Relaxed structures: PbZr0.5Hf0.5O3/Ca0.5Pb0.5ZrO3 on PrScO3(001)

Each layer is strained to the substrate's lattice, and an alloy is one ordered cell. In a superlattice, the layers' middles were held while the interfaces relaxed.

Bulk PbZr0.5Hf0.5O3, strained in its (001) plane, started from a⁻a⁻c⁺ tilts (PbZr0.5Hf0.5O3), relaxed in r2SCAN:
{"group": "P2_1/c", "cell": {"a": 5.708, "b": 5.708, "c": 10.155, "beta": 124.16}, "sites": [["Hf", "2d", 0.5, 0, 0.5], ["O", "4e", 0.176, 0.7019, 0.9727], ["O", "4e", 0.2718, 0.2032, 0.9731], ["O", "4e", 0.3085, 0.5078, 0.7513], ["Pb", "4e", 0.2528, 0.5167, 0.2502], ["Zr", "2a", 0, 0, 0]]}

Bulk PbZr0.5Hf0.5O3, strained in its (001) plane, started from a⁻a⁻c⁻ tilts (PbZr0.5Hf0.5O3), relaxed in r2SCAN:
{"group": "P-1", "cell": {"a": 5.708, "b": 5.708, "c": 5.813, "alpha": 119.12, "beta": 119.2, "gamma": 90.0}, "sites": [["Hf", "1e", 0.5, 0.5, 0], ["O", "2i", 0.1977, 0.3053, 0.0014], ["O", "2i", 0.2172, 0.285, 0.5025], ["O", "2i", 0.3257, 0.8241, 0.0489], ["Pb", "2i", 0.236, 0.7355, 0.4919], ["Zr", "1a", 0, 0, 0]]}

Bulk Ca0.5Pb0.5ZrO3, strained in its (001) plane, started from a⁻a⁻c⁺ tilts (Ca0.5Pb0.5ZrO3), relaxed in r2SCAN:
{"group": "P2_1/m", "cell": {"a": 5.708, "b": 8.204, "c": 5.708, "beta": 90.0}, "sites": [["Ca", "2e", 0.493, 0.25, 0.0387], ["O", "2e", 0.0962, 0.75, 0.0021], ["O", "2e", 0.4245, 0.75, 0.5429], ["O", "4f", 0.2083, 0.0425, 0.2916], ["O", "4f", 0.3027, 0.0503, 0.8018], ["Pb", "2e", 0.0078, 0.25, 0.524], ["Zr", "2a", 0, 0, 0], ["Zr", "2d", 0.5, 0, 0.5]]}

Bulk Ca0.5Pb0.5ZrO3, strained in its (001) plane, started from a⁻a⁻c⁻ tilts (Ca0.5Pb0.5ZrO3), relaxed in r2SCAN:
{"group": "P2/c", "cell": {"a": 5.708, "b": 5.708, "c": 8.285, "beta": 90.1}, "sites": [["Ca", "2e", 0, 0.4904, 0.75], ["O", "2e", 0, 0.0775, 0.75], ["O", "2f", 0.5, 0.4408, 0.75], ["O", "4g", 0.1896, 0.3102, 0.0344], ["O", "4g", 0.3003, 0.1993, 0.4717], ["Pb", "2f", 0.5, 0.0076, 0.75], ["Zr", "2a", 0, 0, 0], ["Zr", "2b", 0.5, 0.5, 0]]}

A superlattice of the two layers (5 Ca, 7 Hf, 72 O, 19 Pb and 17 Zr atoms), relaxed in r2SCAN:
120
Lattice="5.708 0 0 0 5.708 0 -0.1158 -0.1642 49.9434" pbc="T T T"
Hf 2.844 2.817 0.001
Zr 0.034 5.688 0.013
O 4.534 4.017 0.178
O 3.973 1.119 0.373
Pb 5.694 2.718 2.007
O 2.48 3.084 2.037
Ca 2.856 5.487 2.037
O 0.502 0.019 2.053
O 3.955 1.111 3.692
O 4.526 4.03 3.782
Zr 5.685 0.001 4.114
Zr 2.861 2.853 4.101
O 1.174 1.671 4.428
O 1.722 4.577 4.492
Ca 2.807 0.218 6.144
O 3.278 2.604 6.15
Pb 0.045 2.987 6.142
O 5.157 -0.002 6.156
O 1.728 4.576 7.791
O 1.189 1.664 7.855
Zr 0 0 8.204
Zr 2.854 2.854 8.204
O 3.98 1.132 8.616
O 4.519 4.044 8.553
O 0.549 0.012 10.255
Pb 5.664 2.717 10.255
O 2.423 3.099 10.255
Ca 2.894 5.487 10.255
O 3.98 1.132 11.893
O 4.519 4.044 11.957
Zr 0 0 12.306
Zr 2.854 2.854 12.306
O 1.189 1.664 12.655
O 1.728 4.576 12.718
O 5.159 -0.012 14.357
Ca 2.814 0.221 14.357
O 3.285 2.609 14.357
Pb 0.044 2.991 14.357
O 1.184 1.665 16.05
O 1.722 4.574 16.001
Zr -0.01 0.003 16.392
Zr 2.857 2.847 16.401
O 4.51 4.049 16.748
O 3.969 1.123 16.811
O 0.534 0.019 18.44
Ca 2.881 5.46 18.446
Pb -0.03 2.738 18.476
O 2.443 3.08 18.454
O 3.973 1.125 20.094
O 4.509 4.048 20.213
Zr 0.015 0.005 20.466
Zr 2.841 2.812 20.499
O 1.115 1.73 20.772
O 1.716 4.568 20.764
Pb 2.846 0.016 22.592
O 5.38 -0.048 22.594
O 3.192 2.839 22.605
Pb -0.009 2.997 22.649
O 1.704 4.555 24.445
O 1.149 1.721 24.569
Zr -0.024 0.026 24.69
Hf 2.87 2.856 24.688
O 4.003 1.169 24.927
O 4.565 3.994 24.858
Pb 2.786 -0.082 26.833
Pb 0.048 2.906 26.78
O 2.591 3 26.782
O 0.246 5.532 26.807
O 4.551 1.672 28.69
Hf -0.014 -0.031 28.891
O 1.72 1.072 28.933
Zr 2.831 2.815 28.891
O 3.973 4.545 28.851
O 1.115 3.962 29.107
Pb 2.881 0.005 30.962
O 5.477 0.133 30.983
O 3.02 2.622 31.005
Pb 5.62 2.75 31.03
O 1.676 4.502 32.886
Zr -0.045 -0.063 33.092
O 1.08 1.676 33.086
Hf 2.809 2.791 33.092
O 4.539 3.906 33.098
O 3.943 1.079 33.298
Pb 0.003 2.838 35.164
O 2.606 2.971 35.188
O 0.141 5.44 35.209
Pb 2.744 5.573 35.233
O 4.512 1.623 37.099
Hf -0.062 -0.088 37.305
O 1.667 1.027 37.311
Zr 2.792 2.766 37.305
O 3.916 4.504 37.299
O 1.071 3.908 37.511
Pb 2.839 -0.041 39.377
O 5.443 0.091 39.401
O 2.977 2.56 39.422
Pb 5.58 2.693 39.446
O 1.641 4.454 41.319
Zr -0.08 -0.11 41.52
O 1.04 1.631 41.501
Hf 2.774 2.74 41.518
O 4.501 3.859 41.532
O 3.905 1.028 41.721
Pb -0.026 2.791 43.584
O 2.562 2.903 43.613
O 0.12 5.411 43.636
Pb 2.703 5.522 43.654
O 4.49 1.584 45.517
Hf -0.103 -0.135 45.738
Zr 2.769 2.715 45.733
O 3.88 4.462 45.676
O 1.62 0.998 45.787
O 1.058 3.878 45.939
Pb 2.798 -0.128 47.804
O 5.338 -0.001 47.825
O 3.03 2.564 47.848
Pb 5.556 2.649 47.826
O 1.008 1.574 49.74
O 1.616 4.396 49.697
